Relaxed surfaces of AgIn3P2Te2 (P-4m2)

Miller indices refer to the conventional cell with roughly a = 4.4 Å, c = 12.8 Å. A slab's termination, or an adsorbate's site, needn't be the most stable one. Unless it was free, the lattice is the bulk crystal's, which may come from another functional.

A (001) slab (4 Ag, 12 In, 8 P and 8 Te atoms), relaxed in r2SCAN+rVV10 with the first 18 atoms held:
32
Lattice="6.0823 0 0 0 6.0823 0 0 0 39.6588" pbc="T T F"
In 0 0 13.515
In 3.041 3.041 13.515
P 4.562 1.521 14.933
P 1.521 4.562 14.933
In 3.041 0 16.349
In 0 3.041 16.349
Te 1.521 1.521 18.115
Te 4.562 4.562 18.115
Ag 0 0 19.829
Ag 3.041 3.041 19.829
Te 4.562 1.521 21.544
Te 1.521 4.562 21.544
In 3.041 0 23.309
In 0 3.041 23.309
P 1.521 1.521 24.726
P 4.562 4.562 24.726
In 0 0 26.144
In 3.041 3.041 26.144
Ag 0 0 8.632
Te 4.281 1.801 8.889
Te 1.801 4.281 8.889
In 3.041 0 10.668
In 0 3.041 10.668
P 1.506 1.506 12.098
P 4.576 4.576 12.098
P 4.547 1.535 27.56
P 1.535 4.547 27.56
In 3.041 0 28.99
In 0 3.041 28.99
Te 1.24 1.24 30.769
Te 4.843 4.843 30.769
Ag 3.041 3.041 31.027
